Relaxed surfaces of MgZnBr4 (Cmcm)

Miller indices refer to the conventional cell with roughly a = 7.9 Å, b = 10.9 Å, c = 7.8 Å. A slab's termination, or an adsorbate's site, needn't be the most stable one. Unless it was free, the lattice is the bulk crystal's, which may come from another functional.

A (111) slab (48 Br, 12 Mg and 12 Zn atoms), relaxed in r2SCAN:
72
Lattice="11.0389 0 0 5.1561 12.1214 0 0 0 29.0585" pbc="T T F"
Br 9.82 8.503 6.939
Br 5.172 8.76 7.083
Mg 7.537 8.948 7.919
Br 5.462 4.874 8.051
Br 13.351 11.254 8.241
Br 10.623 5.113 8.294
Br 7.745 11.431 8.318
Zn 14.782 9.464 8.943
Mg 10.621 7.549 9.192
Br 13.375 7.441 9.438
Br 5.5 1.411 9.654
Br 10.715 1.37 9.749
Br 7.952 7.376 9.906
Mg 8.004 1.062 9.971
Zn 6.618 5.232 9.96
Zn 9.355 11.559 10.074
Zn 11.018 3.814 10.252
Br 2.352 3.818 10.712
Br 10.707 9.705 10.686
Br 8.257 3.614 10.83
Br 5.182 9.84 10.826
Mg 2.599 6.077 11.898
Br 5.282 5.933 12.022
Br 10.871 6.11 12.001
Mg 0.066 0.012 12.065
Br 2.762 0.019 12.115
Br 13.483 12.054 12.272
Br 13.571 8.388 13.108
Br 10.967 2.36 13.29
Br 5.522 2.491 13.339
Br 8.092 8.561 13.315
Zn 9.52 6.836 14.055
Zn 6.961 0.856 14.218
Br 2.778 4.825 14.466
Mg 5.519 4.809 14.529
Br 5.37 10.87 14.478
Mg 8.097 10.87 14.529
Br 8.261 4.794 14.592
Br 10.825 10.87 14.58
Zn 4.078 8.763 14.841
Zn 1.519 2.783 15.004
Br 2.947 1.058 15.744
Br 5.517 7.128 15.719
Br 11.111 7.259 15.769
Br 8.507 1.231 15.951
Br 13.751 9.687 16.787
Br 8.277 9.6 16.943
Br 5.757 3.686 17.036
Mg 10.973 9.607 16.994
Br 11.207 3.509 17.057
Mg 8.44 3.542 17.161
Br 2.782 6.005 18.229
Br 11.013 11.9 18.232
Br 8.686 5.801 18.347
Br 5.488 12.035 18.372
Zn 11.06 5.805 18.806
Zn 6.84 10.182 18.984
Zn 4.421 4.387 19.098
Mg 14.074 8.557 19.088
Br 3.087 2.243 19.153
Br 11.363 8.249 19.31
Br 5.539 8.207 19.405
Br 8.703 2.178 19.621
Mg 11.456 2.07 19.866
Zn 7.296 0.155 20.116
Br 8.45 10.309 20.741
Br 11.455 4.506 20.764
Br 13.883 10.487 20.817
Br 5.577 4.745 21.008
Mg 3.502 0.671 21.14
Br 5.867 0.859 21.976
Br 1.218 1.115 22.119

A (201) slab (64 Br, 16 Mg and 16 Zn atoms), relaxed in r2SCAN:
96
Lattice="10.7979 0 0 0 17.7953 0 0 0 28.0334" pbc="T T F"
Br 0.364 1.561 6.474
Br 7.892 3.564 7.05
Br 3.126 13.167 7.096
Mg 10.352 3.591 7.71
Br 10.763 6.064 7.908
Br 10.739 15.152 8.086
Br 5.248 6.411 8.223
Br 3.03 9.46 8.395
Zn 2.4 15.047 8.37
Br 2.811 17.363 8.529
Mg 0.201 0.06 8.654
Zn 7.349 2.008 8.726
Br 8.032 8.88 8.682
Br 8.298 17.695 8.664
Zn 2.774 11.754 9.139
Mg 5.44 8.795 9.163
Zn 9.196 7.001 9.586
Br 5.495 11.466 9.743
Br 0.188 11.571 9.683
Br 5.307 2.558 9.775
Br 0.07 2.447 9.945
Br 2.762 5.198 10.508
Br 8.125 14.141 10.464
Br 8.025 5.153 10.565
Mg 5.394 5.315 10.556
Br 2.673 13.951 10.582
Mg 10.703 14.097 10.65
Br 10.749 7.843 11.41
Br 0.047 16.7 11.39
Zn 7.003 12.336 11.504
Br 5.431 16.8 11.532
Br 5.405 7.848 11.599
Zn 1.76 3.479 11.732
Mg 10.782 10.435 12.147
Br 8.068 1.635 12.242
Br 2.623 10.517 12.245
Mg 5.439 1.45 12.334
Br 2.797 1.471 12.334
Br 8.195 10.444 12.279
Br 5.442 4.163 13.105
Br 0.01 13.052 13.119
Zn 9.23 17.539 13.106
Br 10.737 4.247 13.151
Zn 3.73 8.676 13.25
Br 5.418 13.125 13.256
Mg 5.481 15.767 13.881
Br 8.103 6.897 13.976
Br 2.825 15.781 13.964
Br 2.574 6.812 14.07
Br 8.094 15.696 14.057
Mg 10.716 6.826 14.152
Br 10.779 9.468 14.778
Zn 1.669 13.917 14.783
Br 5.46 0.55 14.882
Br 10.755 0.635 14.929
Zn 6.967 5.054 14.928
Br 5.389 9.541 14.914
Br 2.602 3.327 15.699
Mg 10.758 3.348 15.7
Br 8.129 3.163 15.792
Br 2.776 12.076 15.788
Br 8.001 12.149 15.754
Mg 5.415 12.158 15.886
Zn 3.639 1.319 16.301
Br 10.792 14.745 16.435
Br 10.766 5.793 16.501
Zn 9.194 10.257 16.529
Br 5.352 5.893 16.643
Br 5.448 14.75 16.623
Mg 5.494 8.496 17.383
Br 2.726 8.642 17.451
Mg 0.005 17.278 17.477
Br 2.637 17.395 17.526
Br 8.172 17.44 17.468
Br 8.072 8.452 17.569
Br 5.329 2.351 18.089
Br 0.092 2.239 18.258
Br 10.702 11.127 18.29
Br 5.211 11.022 18.351
Zn 7.001 15.592 18.447
Zn 2.625 10.839 18.894
Mg 10.757 13.798 18.87
Zn 8.848 2.79 19.308
Mg 5.198 4.738 19.38
Br 7.899 4.898 19.369
Br 8.165 13.713 19.352
Br 2.588 5.23 19.504
Br 2.369 13.133 19.638
Zn 2.999 7.546 19.664
Br 0.151 16.182 19.81
Br 5.458 7.441 19.947
Br 5.434 16.529 20.126
Mg 5.845 1.207 20.324
Br 2.273 9.426 20.938
Br 8.305 1.234 20.983
Br 5.035 3.237 21.559
